Relaxed crystal structures

HfBr2F2 (P4/mmm), relaxed in r2SCAN+rVV10:
{"group": "P4/mmm", "cell": {"a": 4.117, "c": 8.786}, "sites": [["Hf", "1a", 0, 0, 0], ["Br", "2g", 0, 0, 0.2844], ["F", "2f", 0, 0.5, 0]]}

SnBr2F2 (I4/mmm), relaxed in r2SCAN+rVV10:
{"group": "I4/mmm", "cell": {"a": 4.17, "c": 14.787}, "sites": [["Sn", "2a", 0, 0, 0], ["Br", "4e", 0, 0, 0.165], ["F", "4c", 0, 0.5, 0]]}

SnBrF3 (P4/mbm), relaxed in r2SCAN+rVV10:
{"group": "P4/mbm", "cell": {"a": 5.787, "c": 12.211}, "sites": [["Sn", "2a", 0, 0, 0], ["Sn", "2c", 0, 0.5, 0.5], ["Br", "4e", 0, 0, 0.1993], ["F", "4g", 0.1953, 0.6953, 0], ["F", "4h", 0.25, 0.75, 0.5], ["F", "4f", 0, 0.5, 0.3469]]}

Ag2SnBr2F4 (I4/mmm), relaxed in r2SCAN+rVV10:
{"group": "I4/mmm", "cell": {"a": 4.057, "c": 22.174}, "sites": [["Sn", "2a", 0, 0, 0], ["F", "4c", 0, 0.5, 0], ["F", "4e", 0, 0, 0.0854], ["Ag", "4e", 0, 0, 0.1981], ["Br", "4e", 0, 0, 0.3223]]}

Ag2TiBr2F4 (I4/mmm), no spin, relaxed in r2SCAN+rVV10:
{"group": "I4/mmm", "cell": {"a": 3.893, "c": 22.624}, "sites": [["Ti", "2a", 0, 0, 0], ["F", "4c", 0, 0.5, 0], ["F", "4e", 0, 0, 0.0795], ["Ag", "4e", 0, 0, 0.1924], ["Br", "4e", 0, 0, 0.3205]]}

HgSnBr2F4 (I-4m2), relaxed in r2SCAN+rVV10:
{"group": "I-4m2", "cell": {"a": 4.124, "c": 19.434}, "sites": [["Sn", "2a", 0, 0, 0], ["Hg", "2c", 0, 0.5, 0.25], ["Br", "4e", 0, 0, 0.3343], ["F", "4e", 0, 0, 0.0963], ["F", "4f", 0, 0.5, 0.0005]]}

Ag2SnBr2F4 (I4/mmm), relaxed in r2SCAN+rVV10:
{"group": "I4/mmm", "cell": {"a": 4.152, "c": 19.686}, "sites": [["Sn", "2a", 0, 0, 0], ["Ag", "4d", 0, 0.5, 0.25], ["Br", "4e", 0, 0, 0.3408], ["F", "4e", 0, 0, 0.0951], ["F", "4c", 0, 0.5, 0]]}

Cu2SnBr2F4 (I4/mmm), relaxed in r2SCAN+rVV10:
{"group": "I4/mmm", "cell": {"a": 4.086, "c": 18.854}, "sites": [["Sn", "2a", 0, 0, 0], ["Cu", "4d", 0, 0.5, 0.25], ["Br", "4e", 0, 0, 0.3256], ["F", "4e", 0, 0, 0.1002], ["F", "4c", 0, 0.5, 0]]}

Au2SnBr2F4 (Fmmm), relaxed in r2SCAN+rVV10:
{"group": "Fmmm", "cell": {"a": 5.864, "b": 5.804, "c": 21.326}, "sites": [["Sn", "4a", 0, 0, 0], ["Au", "8c", 0, 0.25, 0.25], ["Br", "8i", 0, 0, 0.344], ["F", "8i", 0, 0, 0.0879], ["F", "8e", 0.25, 0.25, 0]]}

TiBrF3 (P4/mmm), relaxed in r2SCAN+rVV10:
{"group": "P4/mmm", "cell": {"a": 3.879, "c": 12.148}, "sites": [["Ti", "1a", 0, 0, 0], ["Ti", "1d", 0.5, 0.5, 0.5], ["Br", "2g", 0, 0, 0.1965], ["F", "2f", 0, 0.5, 0], ["F", "2e", 0, 0.5, 0.5], ["F", "2h", 0.5, 0.5, 0.3544]]}
